Relaxed structures from a DFT study of F on O's site next to Mg on Al's site in Al2O3 (R-3c)

They can include metastable forms and reference structures, such as a clean host or a free molecule. Learned potentials proposed many of the starting structures, and made any amorphous part.

A periodic cell (Al75FMgO113), relaxed in DD-r2SCAN (32.2% exact exchange):
190
Lattice="4.7188 10.8976 -4.2966 7.0782 -9.5354 -4.2966 -11.797 -1.3622 -4.2966" pbc="T T T"
O -0.721 -1.477 -11.812
O 1.634 0.109 -11.817
O -0.909 1.362 -11.813
Al -0.001 0.002 -10.98
Al -0.001 -2.719 -10.506
Al -2.362 1.362 -10.501
Al 2.359 1.364 -10.508
O -1.665 -5.339 -9.677
O -3.808 -4.083 -9.665
O 0.917 -4.088 -9.656
O -1.633 -2.84 -9.658
O 3.084 -2.805 -9.69
O -3.996 -1.253 -9.66
O 0.724 -1.252 -9.667
O 5.439 -1.252 -9.664
O -1.442 -0.001 -9.662
O 3.273 0.009 -9.67
O 5.434 1.25 -9.662
O -3.997 1.251 -9.658
O 0.726 1.251 -9.67
O -1.638 2.833 -9.664
O 3.078 2.843 -9.673
O -3.806 4.087 -9.66
O 0.905 4.082 -9.669
O -1.637 5.337 -9.666
Al -0.07 -5.435 -8.885
Al -4.724 -5.451 -8.836
Al -2.361 -1.359 -8.829
Al 7.077 -1.358 -8.831
Al 2.359 -1.328 -8.833
Al -4.719 2.724 -8.83
Al -0.005 2.719 -8.834
Al 4.717 2.731 -8.825
Al -2.362 6.811 -8.838
Al -4.723 -8.174 -8.36
Al -2.374 -4.078 -8.351
Al 2.431 -3.995 -8.434
Al -4.719 0.001 -8.352
Al -0.005 -0.001 -8.357
Al 4.724 0.007 -8.356
Al 9.437 0.001 -8.353
Al -2.356 4.084 -8.358
Al -4.718 8.177 -8.359
Al 2.345 4.084 -8.343
F 1.491 -5.354 -7.567
O -0.924 -9.538 -7.522
O -3.08 -8.279 -7.524
O -5.441 -6.699 -7.52
O -0.677 -6.668 -7.506
O -3.267 -5.45 -7.518
O -5.437 -4.197 -7.519
O -0.7 -4.221 -7.52
O 3.992 -4.181 -7.526
O -3.081 -2.616 -7.512
O 1.644 -2.62 -7.53
O 6.357 -2.606 -7.518
O -5.633 -1.363 -7.521
O -0.911 -1.37 -7.519
O 3.805 -1.359 -7.522
O 8.525 -1.361 -7.516
O -3.08 -0.111 -7.516
O 1.635 -0.112 -7.52
O 6.358 -0.105 -7.516
O -5.443 1.477 -7.511
O -0.721 1.467 -7.525
O 3.991 1.473 -7.519
O 8.728 1.459 -7.492
O -3.274 2.729 -7.514
O 1.444 2.718 -7.52
O 6.155 2.731 -7.509
O -5.445 3.977 -7.515
O -0.72 3.975 -7.524
O 3.977 3.978 -7.504
O 8.717 3.973 -7.506
O -7.799 5.556 -7.509
O -3.082 5.559 -7.522
O 1.63 5.561 -7.511
O -5.633 6.811 -7.52
O -0.915 6.804 -7.52
O -3.081 8.064 -7.523
Mg 2.398 -6.864 -6.694
Al -7.082 -6.813 -6.685
Al -2.371 -6.818 -6.682
Al -4.722 -2.722 -6.679
Al 0.007 -2.728 -6.686
Al 4.724 -2.723 -6.677
Al 9.43 -2.721 -6.687
Al -7.079 1.355 -6.682
Al -2.355 1.364 -6.68
Al 2.362 1.36 -6.681
Al 7.079 1.371 -6.684
Al -4.717 5.447 -6.716
Al -0.004 5.444 -6.679
Al 4.722 5.445 -6.682
Al -2.354 9.539 -6.685
Al 2.358 -9.527 -6.202
Al 4.707 -5.46 -6.206
Al -4.724 -5.45 -6.207
Al -7.082 -1.365 -6.213
Al -2.359 -1.362 -6.202
Al 2.366 -1.363 -6.205
Al 7.077 -1.356 -6.206
Al -9.45 2.715 -6.219
Al -4.711 2.726 -6.202
Al 0.007 2.721 -6.214
Al 4.72 2.726 -6.206
Al -2.346 6.817 -6.218
Al 2.358 6.81 -6.2
Al 7.078 6.807 -6.207
Al -0.081 -5.462 -6.111
O 5.64 -6.816 -5.367
O -1.685 -5.554 -5.353
O 7.803 -5.559 -5.369
O -8.719 -3.976 -5.369
O -4.003 -3.977 -5.368
O 0.73 -3.996 -5.393
O 5.442 -3.973 -5.374
O -6.168 -2.727 -5.376
O -1.443 -2.736 -5.374
O 3.274 -2.719 -5.368
O -8.716 -1.472 -5.373
O -3.997 -1.474 -5.369
O 0.725 -1.483 -5.376
O 5.442 -1.47 -5.37
O -6.363 0.109 -5.393
O -1.631 0.105 -5.371
O 3.084 0.109 -5.373
O -8.518 1.375 -5.362
O -3.801 1.365 -5.368
O 0.918 1.357 -5.374
O 5.632 1.364 -5.367
O -1.619 2.61 -5.395
O 3.082 2.613 -5.368
O -3.996 4.214 -5.361
O 0.727 4.196 -5.376
O 5.439 4.198 -5.363
O -1.446 5.45 -5.373
O 3.273 5.451 -5.365
O 0.722 6.702 -5.367
O 5.441 6.702 -5.366
O 3.084 8.279 -5.368
O 0.917 9.529 -5.369
O 3.089 -8.121 -5.298
O 0.863 -6.78 -5.332
O 3.111 -5.528 -5.328
O -6.342 2.643 -5.34
Al 4.717 -8.181 -4.524
Al -2.379 -4.074 -4.516
Al 2.373 -4.091 -4.526
Al -9.437 0 -4.537
Al -4.73 -0.003 -4.525
Al 0.003 -0.004 -4.535
Al 4.719 0.001 -4.535
Al -2.331 4.069 -4.528
Al 2.358 4.085 -4.539
Al 4.718 8.175 -4.536
Al 2.365 -6.81 -4.089
Al -4.724 -2.729 -4.057
Al -0.001 -2.726 -4.057
Al 4.721 -2.724 -4.057
Al -7.071 1.349 -4.052
Al -2.349 1.364 -4.056
Al 2.358 1.36 -4.06
Al 4.716 5.448 -4.061
Al 0.006 5.459 -4.058
O -5.478 1.155 -3.253
O -2.975 2.858 -3.26
O 1.638 -5.336 -3.212
O -0.912 -4.092 -3.226
O 3.81 -4.073 -3.203
O -3.081 -2.836 -3.221
O 1.633 -2.837 -3.227
O -5.44 -1.287 -3.217
O -0.723 -1.257 -3.224
O 3.996 -1.251 -3.223
O -3.266 0.001 -3.219
O 1.449 -0.006 -3.227
O -0.708 1.245 -3.226
O 3.991 1.252 -3.226
O 1.638 2.834 -3.222
O -0.882 4.111 -3.219
O 3.809 4.087 -3.213
O 1.642 5.341 -3.227
Al -2.361 -1.358 -2.382
Al 2.359 -1.366 -2.389
Al -0.007 2.727 -2.389
Al 0.002 0.001 -1.911
O 0.914 -1.363 -1.075
O -1.628 -0.117 -1.067
O 0.729 1.473 -1.076

A periodic cell (Al75FMgO113, charge -2), relaxed in DD-r2SCAN (32.2% exact exchange):
190
Lattice="4.7188 10.8976 -4.2966 7.0782 -9.5354 -4.2966 -11.797 -1.3622 -4.2966" pbc="T T T"
O -0.721 -1.469 -11.818
O 1.634 0.101 -11.818
O -0.902 1.349 -11.81
Al 0.003 0.001 -10.977
Al -0.007 -2.706 -10.521
Al -2.359 1.357 -10.492
Al 2.36 1.357 -10.502
O -1.61 -5.331 -9.656
O -3.796 -4.087 -9.666
O 0.901 -4.044 -9.738
O -1.638 -2.823 -9.671
O 3.081 -2.827 -9.677
O -3.998 -1.255 -9.662
O 5.44 -1.254 -9.663
O 0.717 -1.236 -9.678
O -1.446 0.001 -9.656
O 3.269 -0.004 -9.667
O -3.999 1.241 -9.656
O 0.722 1.255 -9.664
O 5.429 1.256 -9.665
O -1.632 2.831 -9.651
O 3.067 2.828 -9.651
O -3.807 4.086 -9.663
O 0.898 4.084 -9.667
O -1.633 5.334 -9.656
Al 0.09 -5.463 -8.806
Al -4.715 -5.45 -8.831
Al -2.362 -1.363 -8.823
Al 2.355 -1.374 -8.835
Al 7.081 -1.354 -8.834
Al -4.719 2.724 -8.829
Al -0.004 2.723 -8.825
Al 4.726 2.755 -8.84
Al -2.366 6.805 -8.83
Al -4.724 -8.183 -8.357
Al -2.353 -4.093 -8.353
Al -4.721 -0.002 -8.36
Al 0 0.001 -8.353
Al 4.715 0.01 -8.359
Al 9.438 0 -8.357
Al -2.362 4.087 -8.356
Al 2.356 4.093 -8.355
Al -4.716 8.171 -8.364
Al 2.298 -4.139 -8.306
O 4.114 -4.154 -7.594
O -0.932 -9.553 -7.523
O -3.104 -8.302 -7.509
O -0.808 -6.752 -7.516
O -5.449 -6.706 -7.519
O -3.291 -5.448 -7.516
O -5.445 -4.195 -7.52
O -0.779 -4.151 -7.47
O -3.096 -2.607 -7.524
O 1.597 -2.554 -7.545
O 6.381 -2.598 -7.522
O -5.636 -1.369 -7.53
O 3.806 -1.352 -7.518
O 8.533 -1.361 -7.516
O -0.928 -1.346 -7.511
O -3.09 -0.103 -7.512
O 1.636 -0.087 -7.523
O 6.357 -0.104 -7.522
O 8.729 1.444 -7.491
O -5.44 1.464 -7.533
O -0.722 1.473 -7.517
O 3.994 1.478 -7.518
O -3.274 2.724 -7.52
O 1.443 2.731 -7.516
O 6.16 2.729 -7.513
O -5.441 3.976 -7.523
O -0.721 3.978 -7.518
O 3.981 3.98 -7.505
O -7.807 5.565 -7.537
O -3.085 5.56 -7.52
O 1.626 5.561 -7.518
O -5.632 6.821 -7.543
O -0.916 6.808 -7.522
O -3.081 8.063 -7.522
O 8.733 3.922 -7.45
Mg 2.275 -6.704 -6.831
Al -7.093 -6.819 -6.691
Al -2.394 -6.824 -6.677
Al -4.725 -2.725 -6.685
Al -0.026 -2.706 -6.653
Al 4.735 -2.727 -6.699
Al 9.451 -2.724 -6.674
Al -7.076 1.345 -6.69
Al -2.36 1.373 -6.671
Al 2.362 1.368 -6.685
Al 7.081 1.368 -6.689
Al -4.727 5.462 -6.667
Al -0.002 5.451 -6.68
Al 4.728 5.451 -6.691
Al -2.352 9.535 -6.685
F 2.135 -4.704 -6.638
Al 2.355 -9.486 -6.208
Al 4.735 -5.474 -6.19
Al -4.732 -5.447 -6.209
Al -0.043 -5.443 -6.237
Al -7.085 -1.376 -6.219
Al 2.352 -1.363 -6.219
Al 7.086 -1.362 -6.21
Al -2.38 -1.345 -6.201
Al -9.416 2.732 -6.192
Al -4.727 2.728 -6.198
Al 0.004 2.732 -6.207
Al 4.722 2.727 -6.216
Al -2.364 6.807 -6.201
Al 2.363 6.811 -6.204
Al 7.084 6.814 -6.243
O 5.678 -6.836 -5.365
O -1.671 -5.559 -5.364
O 7.823 -5.56 -5.358
O -8.719 -3.972 -5.367
O -4.004 -3.975 -5.37
O 5.466 -3.965 -5.375
O -6.173 -2.737 -5.381
O 3.275 -2.723 -5.375
O -8.719 -1.479 -5.378
O -4.015 -1.468 -5.373
O 0.715 -1.451 -5.37
O 5.445 -1.47 -5.378
O -6.371 0.078 -5.399
O -1.642 0.124 -5.368
O 3.079 0.109 -5.377
O -8.536 1.342 -5.379
O -3.81 1.369 -5.366
O 0.915 1.369 -5.37
O 5.629 1.358 -5.377
O -6.382 2.562 -5.426
O -1.623 2.623 -5.387
O 3.086 2.612 -5.373
O -3.984 4.201 -5.383
O 0.741 4.2 -5.374
O 5.442 4.195 -5.37
O 3.274 5.447 -5.367
O -1.417 5.451 -5.39
O 0.733 6.707 -5.367
O 5.444 6.701 -5.377
O 3.082 8.287 -5.37
O 0.911 9.537 -5.374
O 3.093 -8.117 -5.307
O 0.877 -6.755 -5.334
O 0.593 -3.936 -5.277
O -1.491 -2.681 -5.345
O 3.323 -5.611 -5.094
Al 2.348 -4.145 -4.63
Al 4.713 -8.177 -4.524
Al -2.365 -4.075 -4.532
Al -9.439 -0.009 -4.532
Al -4.748 0 -4.525
Al -0.007 0.009 -4.533
Al 4.717 -0.006 -4.544
Al -2.339 4.102 -4.522
Al 2.369 4.084 -4.527
Al 4.724 8.172 -4.543
Al 2.397 -6.826 -4.1
Al -4.726 -2.729 -4.059
Al 4.707 -2.739 -4.063
Al -7.094 1.36 -4.058
Al 2.359 1.36 -4.064
Al 0.018 5.455 -4.054
Al 4.722 5.45 -4.062
Al -0.01 -2.72 -4.031
Al -2.364 1.386 -4.044
O -5.492 1.148 -3.259
O 1.639 -5.338 -3.221
O -0.938 -4.081 -3.195
O 3.822 -4.049 -3.167
O -3.093 -2.833 -3.217
O 1.633 -2.824 -3.219
O -5.443 -1.291 -3.218
O 3.993 -1.25 -3.231
O -0.731 -1.244 -3.213
O -3.271 0.006 -3.224
O 1.447 0 -3.227
O 3.993 1.245 -3.238
O -0.71 1.25 -3.225
O 1.651 2.832 -3.223
O -2.982 2.878 -3.243
O -0.845 4.095 -3.215
O 3.807 4.082 -3.23
O 1.654 5.343 -3.216
Al -2.376 -1.354 -2.382
Al 2.355 -1.368 -2.393
Al 0.019 2.724 -2.385
Al -0.004 0.001 -1.912
O 0.909 -1.359 -1.081
O -1.632 -0.113 -1.068
O 0.738 1.461 -1.078

A periodic cell (Al75FMgO113), relaxed in r2SCAN:
190
Lattice="4.7594 10.9914 -4.332 7.1392 -9.6175 -4.332 -11.8986 -1.3739 -4.332" pbc="T T T"
O -0.727 -1.489 -11.909
O 1.648 0.111 -11.914
O -0.917 1.373 -11.91
Al 0 0.002 -11.073
Al -0.001 -2.742 -10.591
Al -2.382 1.373 -10.586
Al 2.38 1.376 -10.593
O -1.68 -5.384 -9.757
O 3.111 -2.828 -9.77
O 3.104 2.868 -9.753
O -3.841 -4.118 -9.744
O 0.926 -4.123 -9.736
O -1.648 -2.865 -9.737
O -4.031 -1.264 -9.739
O 0.731 -1.262 -9.747
O 5.486 -1.263 -9.743
O -1.454 -0.001 -9.742
O 3.301 0.009 -9.75
O -4.031 1.262 -9.737
O 0.732 1.262 -9.749
O 5.481 1.261 -9.742
O -1.652 2.857 -9.744
O -3.839 4.122 -9.739
O 0.913 4.117 -9.748
O -1.652 5.383 -9.746
Al -0.072 -5.481 -8.961
Al -4.765 -5.497 -8.91
Al -2.381 -1.371 -8.903
Al 7.138 -1.37 -8.905
Al 2.379 -1.338 -8.908
Al -4.76 2.747 -8.905
Al -0.005 2.743 -8.909
Al 4.758 2.754 -8.9
Al -2.382 6.869 -8.913
Al 2.453 -4.027 -8.504
Al -4.764 -8.245 -8.427
Al -2.395 -4.113 -8.417
Al -4.76 0.001 -8.419
Al -0.005 -0.001 -8.423
Al 4.765 0.007 -8.423
Al 9.518 0.001 -8.419
Al -2.377 4.119 -8.425
Al 2.365 4.12 -8.409
Al -4.758 8.247 -8.426
O -0.932 -9.62 -7.584
O -3.106 -8.351 -7.586
O -5.488 -6.757 -7.582
O -0.683 -6.725 -7.567
O -3.295 -5.497 -7.58
F 1.508 -5.401 -7.629
O -0.706 -4.258 -7.582
O -5.484 -4.233 -7.581
O 4.026 -4.217 -7.588
O -3.107 -2.638 -7.574
O 1.659 -2.642 -7.592
O 6.412 -2.629 -7.58
O -5.682 -1.375 -7.583
O -0.919 -1.382 -7.581
O 3.838 -1.37 -7.583
O 8.599 -1.373 -7.577
O -3.106 -0.112 -7.578
O 1.649 -0.113 -7.582
O 6.413 -0.106 -7.578
O -5.49 1.49 -7.572
O -0.727 1.48 -7.587
O 4.026 1.486 -7.581
O 8.803 1.472 -7.553
O 1.456 2.742 -7.581
O -3.303 2.752 -7.576
O 6.208 2.755 -7.57
O -5.492 4.011 -7.578
O -0.726 4.009 -7.586
O 4.011 4.012 -7.566
O 8.792 4.007 -7.567
O -7.866 5.604 -7.571
O -3.108 5.607 -7.584
O 1.644 5.609 -7.572
O -5.682 6.87 -7.582
O -0.923 6.863 -7.582
O -3.108 8.134 -7.585
Mg 2.42 -6.924 -6.75
Al -4.758 5.493 -6.774
Al -7.143 -6.872 -6.742
Al -2.392 -6.877 -6.739
Al 0.007 -2.752 -6.744
Al -4.763 -2.745 -6.736
Al 4.765 -2.746 -6.734
Al 9.511 -2.744 -6.744
Al -7.14 1.366 -6.739
Al -2.376 1.376 -6.736
Al 2.382 1.372 -6.738
Al 7.14 1.382 -6.74
Al -0.004 5.491 -6.736
Al 4.763 5.492 -6.739
Al -2.374 9.621 -6.742
Al 2.378 -9.609 -6.25
Al -4.765 -5.497 -6.256
Al 4.747 -5.508 -6.255
Al -7.143 -1.377 -6.262
Al -2.38 -1.374 -6.251
Al 2.387 -1.375 -6.254
Al 7.138 -1.367 -6.255
Al -9.531 2.738 -6.269
Al 0.007 2.744 -6.263
Al 4.76 2.749 -6.255
Al -4.751 2.75 -6.25
Al -2.366 6.876 -6.267
Al 7.139 6.865 -6.256
Al -0.082 -5.511 -6.157
Al 2.378 6.868 -6.248
O 5.688 -6.875 -5.411
O 0.871 -6.839 -5.376
O -1.7 -5.602 -5.396
O 3.137 -5.576 -5.372
O 7.87 -5.607 -5.413
O -8.795 -4.01 -5.413
O -4.037 -4.011 -5.412
O 0.736 -4.031 -5.438
O 5.489 -4.008 -5.418
O -6.221 -2.751 -5.42
O -1.455 -2.759 -5.418
O 3.302 -2.742 -5.412
O -8.792 -1.484 -5.418
O -4.031 -1.487 -5.413
O 0.731 -1.496 -5.42
O 5.489 -1.482 -5.414
O -6.418 0.11 -5.438
O -1.645 0.106 -5.415
O 3.11 0.11 -5.418
O -8.591 1.387 -5.406
O -3.834 1.377 -5.412
O 0.926 1.369 -5.418
O 5.681 1.376 -5.411
O -1.632 2.632 -5.439
O 3.108 2.635 -5.412
O -6.397 2.666 -5.383
O 0.733 4.232 -5.421
O 5.485 4.234 -5.407
O -4.03 4.251 -5.406
O -1.458 5.497 -5.417
O 3.302 5.497 -5.409
O 0.728 6.76 -5.411
O 5.487 6.759 -5.41
O 3.11 8.35 -5.412
O 0.925 9.611 -5.413
O 3.116 -8.19 -5.342
Al 4.757 -8.252 -4.564
Al -2.4 -4.109 -4.555
Al 2.393 -4.127 -4.566
Al -9.518 0 -4.577
Al -4.771 -0.003 -4.564
Al 0.003 -0.004 -4.574
Al 4.76 0.001 -4.575
Al -2.351 4.104 -4.567
Al 2.379 4.12 -4.578
Al 4.759 8.245 -4.576
Al 2.385 -6.869 -4.12
Al -4.765 -2.752 -4.088
Al -0.001 -2.749 -4.088
Al 4.761 -2.748 -4.088
Al -7.131 1.361 -4.083
Al -2.37 1.376 -4.087
Al 2.378 1.372 -4.092
Al 0.007 5.506 -4.089
Al 4.756 5.494 -4.092
O -0.92 -4.127 -3.253
O 1.647 -2.861 -3.254
O -0.729 -1.268 -3.25
O 1.462 -0.007 -3.253
O -5.524 1.164 -3.28
O -0.714 1.256 -3.252
O 4.025 1.263 -3.253
O -3.001 2.883 -3.287
O 1.656 5.387 -3.253
O 1.653 -5.382 -3.239
O 3.843 -4.108 -3.229
O -3.108 -2.861 -3.247
O -5.487 -1.298 -3.244
O 4.03 -1.262 -3.25
O -3.295 0.001 -3.245
O 1.652 2.858 -3.249
O -0.89 4.146 -3.246
O 3.841 4.122 -3.24
Al -2.382 -1.37 -2.403
Al 2.379 -1.378 -2.41
Al -0.007 2.751 -2.411
Al 0.002 0.001 -1.925
O 0.922 -1.375 -1.084
O -1.642 -0.118 -1.076
O 0.735 1.485 -1.085

A periodic cell (Al75FMgO113, charge -2), relaxed in r2SCAN:
190
Lattice="4.7594 10.9914 -4.332 7.1392 -9.6175 -4.332 -11.8986 -1.3739 -4.332" pbc="T T T"
O -0.728 -1.482 -11.915
O 1.648 0.102 -11.915
O -0.911 1.361 -11.908
Al 0.003 0.002 -11.069
Al -0.008 -2.727 -10.606
Al -2.379 1.37 -10.577
Al 2.38 1.369 -10.586
O 0.911 -4.076 -9.821
O -1.652 -2.847 -9.751
O 3.107 -2.85 -9.757
O 0.723 -1.245 -9.757
O -1.623 -5.377 -9.734
O -3.828 -4.122 -9.745
O -4.032 -1.265 -9.742
O 5.487 -1.265 -9.742
O -1.459 0.001 -9.735
O 3.298 -0.004 -9.747
O -4.033 1.252 -9.736
O 0.728 1.266 -9.744
O 5.476 1.266 -9.745
O -1.647 2.856 -9.731
O 3.091 2.851 -9.729
O -3.839 4.121 -9.742
O 0.905 4.119 -9.747
O -1.647 5.38 -9.735
Al -4.756 -5.496 -8.905
Al 0.095 -5.511 -8.878
Al -2.382 -1.375 -8.897
Al 2.375 -1.383 -8.909
Al 7.142 -1.365 -8.908
Al -4.759 2.746 -8.903
Al -0.004 2.747 -8.9
Al 4.766 2.778 -8.915
Al -2.386 6.864 -8.904
Al -4.766 -8.254 -8.424
Al 2.325 -4.164 -8.385
Al -2.372 -4.128 -8.419
Al -4.761 -0.002 -8.427
Al -0.001 0.002 -8.419
Al 4.756 0.01 -8.426
Al 9.519 0 -8.423
Al -2.382 4.122 -8.423
Al 2.377 4.129 -8.421
Al -4.756 8.242 -8.431
O 4.149 -4.188 -7.656
O -0.941 -9.636 -7.584
O -3.133 -8.375 -7.571
O -5.497 -6.764 -7.58
O -0.821 -6.817 -7.577
O -3.32 -5.495 -7.577
O -5.492 -4.231 -7.581
O -3.122 -2.629 -7.586
O 1.613 -2.573 -7.608
O 6.437 -2.62 -7.583
O -5.684 -1.381 -7.593
O -0.935 -1.358 -7.573
O 3.84 -1.364 -7.58
O 8.607 -1.372 -7.577
O -3.116 -0.104 -7.573
O 1.65 -0.086 -7.585
O 6.412 -0.105 -7.584
O -5.487 1.476 -7.595
O -0.728 1.486 -7.579
O 4.029 1.49 -7.579
O 8.804 1.457 -7.553
O -3.302 2.747 -7.581
O 1.455 2.754 -7.577
O 6.213 2.752 -7.575
O -5.488 4.01 -7.585
O -0.727 4.012 -7.58
O 4.015 4.014 -7.565
O -7.874 5.614 -7.599
O -3.111 5.609 -7.582
O 1.641 5.609 -7.579
O -5.68 6.881 -7.606
O -0.924 6.866 -7.583
O -3.107 8.133 -7.584
O -0.786 -4.184 -7.529
O 8.807 3.957 -7.513
Mg 2.291 -6.766 -6.894
Al 4.776 -2.751 -6.756
Al -7.154 -6.878 -6.747
Al -2.416 -6.884 -6.733
F 2.14 -4.762 -6.718
Al -4.765 -2.748 -6.742
Al -0.023 -2.729 -6.71
Al 9.533 -2.747 -6.731
Al -7.136 1.356 -6.747
Al -2.38 1.385 -6.728
Al 2.382 1.38 -6.742
Al 7.142 1.38 -6.746
Al -4.769 5.509 -6.729
Al -0.002 5.498 -6.736
Al 4.769 5.498 -6.747
Al -2.372 9.617 -6.743
Al 2.376 -9.568 -6.257
Al -4.773 -5.494 -6.258
Al -0.042 -5.493 -6.288
Al -7.146 -1.388 -6.268
Al 2.373 -1.374 -6.268
Al 7.147 -1.373 -6.259
Al 0.005 2.755 -6.255
Al 4.763 2.75 -6.265
Al -2.383 6.866 -6.251
Al 2.383 6.87 -6.253
Al 7.145 6.873 -6.288
Al 4.771 -5.521 -6.237
Al -2.4 -1.357 -6.249
Al -9.496 2.756 -6.239
Al -4.767 2.751 -6.247
O -6.436 2.582 -5.471
O 3.12 -8.184 -5.352
O 5.724 -6.894 -5.409
O 0.884 -6.817 -5.376
O -1.685 -5.607 -5.408
O 7.89 -5.608 -5.402
O -8.794 -4.006 -5.411
O -4.038 -4.009 -5.414
O 5.512 -3.999 -5.418
O -6.226 -2.76 -5.425
O -1.502 -2.705 -5.388
O 3.303 -2.747 -5.419
O -8.794 -1.492 -5.422
O -4.049 -1.481 -5.417
O 0.722 -1.463 -5.414
O 5.492 -1.483 -5.422
O -6.426 0.077 -5.444
O -1.656 0.124 -5.412
O 3.106 0.11 -5.421
O -8.61 1.353 -5.423
O -3.842 1.38 -5.409
O 0.923 1.381 -5.414
O 5.678 1.37 -5.421
O -1.636 2.645 -5.431
O 3.112 2.634 -5.416
O -4.017 4.238 -5.429
O 0.747 4.236 -5.418
O 5.488 4.232 -5.414
O -1.429 5.498 -5.434
O 3.303 5.494 -5.41
O 0.739 6.764 -5.411
O 5.491 6.759 -5.42
O 3.108 8.359 -5.414
O 0.919 9.619 -5.418
O 0.606 -3.97 -5.321
O 3.343 -5.653 -5.139
Al 2.37 -4.175 -4.657
Al 4.753 -8.248 -4.564
Al -2.385 -4.111 -4.572
Al -9.521 -0.009 -4.571
Al -4.79 -0.001 -4.565
Al -0.007 0.009 -4.572
Al 4.758 -0.005 -4.583
Al -2.358 4.137 -4.559
Al 2.389 4.119 -4.566
Al 4.765 8.243 -4.583
Al 2.416 -6.883 -4.135
Al -4.766 -2.753 -4.09
Al 4.749 -2.762 -4.094
Al -0.01 -2.744 -4.064
Al -7.156 1.37 -4.089
Al -2.384 1.398 -4.075
Al 2.379 1.372 -4.095
Al 0.019 5.502 -4.084
Al 4.762 5.497 -4.093
O 4.028 -1.261 -3.258
O 1.46 0 -3.253
O -5.54 1.155 -3.286
O -0.717 1.261 -3.251
O 4.027 1.255 -3.265
O -3.008 2.903 -3.269
O 3.84 4.117 -3.256
O 1.653 -5.383 -3.244
O -0.946 -4.117 -3.221
O 3.854 -4.083 -3.192
O -3.119 -2.858 -3.243
O 1.647 -2.849 -3.244
O -5.49 -1.303 -3.245
O -0.736 -1.255 -3.24
O -3.299 0.006 -3.249
O 1.664 2.857 -3.25
O -0.853 4.131 -3.242
O 1.669 5.389 -3.242
Al -2.396 -1.366 -2.404
Al 2.375 -1.379 -2.414
Al 0.019 2.749 -2.406
Al -0.004 0.002 -1.926
O 0.916 -1.37 -1.09
O -1.646 -0.114 -1.076
O 0.742 1.474 -1.087
